Relaxed structures from a DFT study of interstitial O next to interstitial O in Al2O3 (R-3c)

They can include metastable forms and reference structures, such as a clean host or a free molecule. Learned potentials proposed many of the starting structures, and made any amorphous part.

A periodic cell (Al76O116), relaxed in r2SCAN:
192
Lattice="4.7594 10.9914 -4.332 7.1392 -9.6175 -4.332 -11.8986 -1.3739 -4.332" pbc="T T T"
O -0.732 -1.505 -11.896
O 1.653 0.097 -11.904
O -0.929 1.374 -11.901
Al -0.002 -0.014 -11.076
Al -0.002 -2.756 -10.576
Al -2.376 1.38 -10.588
Al 2.39 1.364 -10.607
O 0.719 -1.276 -9.754
O 5.506 -1.279 -9.759
O -1.468 -0.011 -9.759
O 3.314 -0.026 -9.789
O 0.724 1.243 -9.795
O 5.528 1.245 -9.819
O -1.655 2.886 -9.778
O 3.135 2.872 -9.827
O 0.918 4.158 -9.82
O -1.665 5.401 -9.756
O -1.673 -5.368 -9.709
O -3.853 -4.1 -9.735
O 0.918 -4.129 -9.74
O -1.654 -2.857 -9.735
O 3.106 -2.868 -9.742
O -4.032 -1.267 -9.75
O -4.028 1.258 -9.745
O -3.842 4.115 -9.748
Al 4.782 2.733 -9.021
Al 0.022 2.761 -9.011
Al -4.775 -5.472 -8.893
Al 0.001 -5.496 -8.903
Al -2.382 -1.371 -8.905
Al 2.374 -1.382 -8.923
Al 7.156 -1.377 -8.905
Al -4.757 2.744 -8.897
Al -2.38 6.871 -8.904
Al 4.799 -0.047 -8.487
Al 2.425 4.149 -8.485
Al -4.764 -8.228 -8.389
Al -2.378 -4.112 -8.407
Al 2.374 -4.115 -8.414
Al -4.767 -0.001 -8.423
Al -0.022 0.02 -8.442
Al 9.528 -0.016 -8.405
Al -2.394 4.134 -8.445
Al -4.77 8.223 -8.388
O 4.119 1.45 -7.773
O 1.458 2.78 -7.83
O 1.67 -0.143 -7.667
O -0.813 1.535 -7.7
O 4.146 4.059 -7.75
O -0.914 -9.628 -7.587
O -3.106 -8.358 -7.58
O -5.506 -6.737 -7.574
O -0.721 -6.746 -7.591
O -3.308 -5.468 -7.586
O 1.464 -5.488 -7.584
O -5.498 -4.215 -7.583
O -0.721 -4.22 -7.575
O 4.024 -4.229 -7.577
O -3.106 -2.628 -7.577
O 1.649 -2.636 -7.568
O 6.388 -2.627 -7.577
O -5.684 -1.373 -7.592
O -0.919 -1.357 -7.572
O 3.841 -1.366 -7.587
O 8.593 -1.377 -7.573
O -3.115 -0.113 -7.58
O 6.427 -0.122 -7.597
O -5.501 1.484 -7.583
O 8.807 1.474 -7.577
O 6.308 2.718 -7.635
O -3.308 2.756 -7.584
O -5.49 4.002 -7.582
O 8.792 4.008 -7.585
O -0.741 4.091 -7.621
O -7.881 5.599 -7.566
O -3.113 5.603 -7.577
O 1.663 5.604 -7.592
O -5.682 6.843 -7.559
O -0.923 6.882 -7.585
O -3.106 8.115 -7.58
Al 2.466 1.364 -7.018
Al -7.144 -6.864 -6.752
Al -2.388 -6.856 -6.772
Al 2.387 -6.87 -6.762
Al -2.381 1.377 -6.755
Al 4.767 5.473 -6.753
Al -2.365 9.612 -6.772
Al -4.763 -2.735 -6.748
Al 0.004 -2.739 -6.735
Al 4.737 -2.736 -6.734
Al 9.508 -2.735 -6.708
Al 7.19 1.333 -6.75
Al -7.146 1.397 -6.715
Al -4.761 5.48 -6.732
Al 0.014 5.553 -6.746
Al 4.973 2.761 -6.408
Al -0.099 2.912 -6.402
Al 2.406 -9.622 -6.282
Al -4.773 -5.474 -6.269
Al 0.009 -5.493 -6.267
Al -2.383 -1.376 -6.262
Al 7.121 -1.378 -6.252
Al -4.757 2.743 -6.252
Al 7.129 6.842 -6.252
Al -2.392 6.864 -6.26
Al 2.392 6.852 -6.257
Al 4.758 -5.482 -6.249
Al -7.136 -1.377 -6.235
Al 2.375 -1.337 -6.245
O 0.958 1.577 -6.055
Al -9.542 2.733 -6.145
O 3.251 2.706 -6.1
O 0.963 -6.878 -5.468
O 3.139 -8.136 -5.438
O 5.665 -6.853 -5.384
O -1.652 -5.584 -5.446
O 3.117 -5.599 -5.42
O -8.795 -4.041 -5.4
O -4.036 -4 -5.419
O 0.734 -4.019 -5.402
O 5.477 -3.99 -5.414
O -6.217 -2.75 -5.418
O -1.454 -2.749 -5.409
O 3.288 -2.73 -5.41
O -8.778 -1.514 -5.369
O -4.028 -1.486 -5.425
O 0.725 -1.486 -5.387
O 5.469 -1.466 -5.415
O -6.396 0.112 -5.405
O -1.651 0.1 -5.397
O 3.071 0.171 -5.412
O -8.579 1.365 -5.362
O -3.824 1.371 -5.419
O 5.68 1.376 -5.439
O -6.394 2.635 -5.398
O -1.64 2.641 -5.429
O -4.033 4.23 -5.415
O 5.496 4.215 -5.432
O 0.705 4.26 -5.411
O -1.474 5.5 -5.408
O 3.287 5.469 -5.395
O 5.477 6.729 -5.407
O 0.728 6.761 -5.418
O 3.099 8.322 -5.395
O 0.924 9.607 -5.418
O 7.838 -5.584 -5.34
O 2.913 2.701 -4.771
O 0.786 1.281 -4.727
Al 4.766 -8.254 -4.567
Al -2.39 -4.118 -4.581
Al 2.392 -4.121 -4.569
Al -9.518 -0.017 -4.551
Al -4.753 -0.004 -4.584
Al 4.726 0.02 -4.581
Al -2.395 4.113 -4.569
Al 4.748 8.206 -4.546
Al -0.131 -0.18 -4.423
Al 2.273 4.278 -4.419
Al 2.41 -6.863 -4.124
Al 0.01 -2.818 -4.075
Al -4.756 -2.748 -4.103
Al 4.749 -2.731 -4.088
Al -7.128 1.368 -4.082
Al -2.379 1.367 -4.071
Al -0.068 5.509 -4.08
Al 4.75 5.481 -4.069
Al 2.342 1.288 -3.811
O 1.668 -5.399 -3.252
O 3.836 -4.118 -3.253
O -5.478 -1.275 -3.273
O -3.299 -0.026 -3.252
O -5.468 1.26 -3.265
O -3.111 2.863 -3.261
O -0.925 -4.149 -3.239
O -3.111 -2.874 -3.249
O 1.646 -2.89 -3.226
O -0.751 -1.36 -3.197
O 4.015 -1.268 -3.238
O 4.044 1.225 -3.159
O -0.939 4.111 -3.234
O 1.578 5.432 -3.204
O 1.44 -0.098 -3.054
O -0.838 1.189 -3.08
O 3.832 4.209 -3.121
O 1.618 2.875 -3
Al -2.399 -1.404 -2.378
Al 2.394 -1.439 -2.339
Al -0.052 2.722 -2.344
Al 0.002 -0.029 -1.809
O 0.912 -1.424 -1.01
O -1.658 -0.156 -1.032
O 0.705 1.468 -1.003
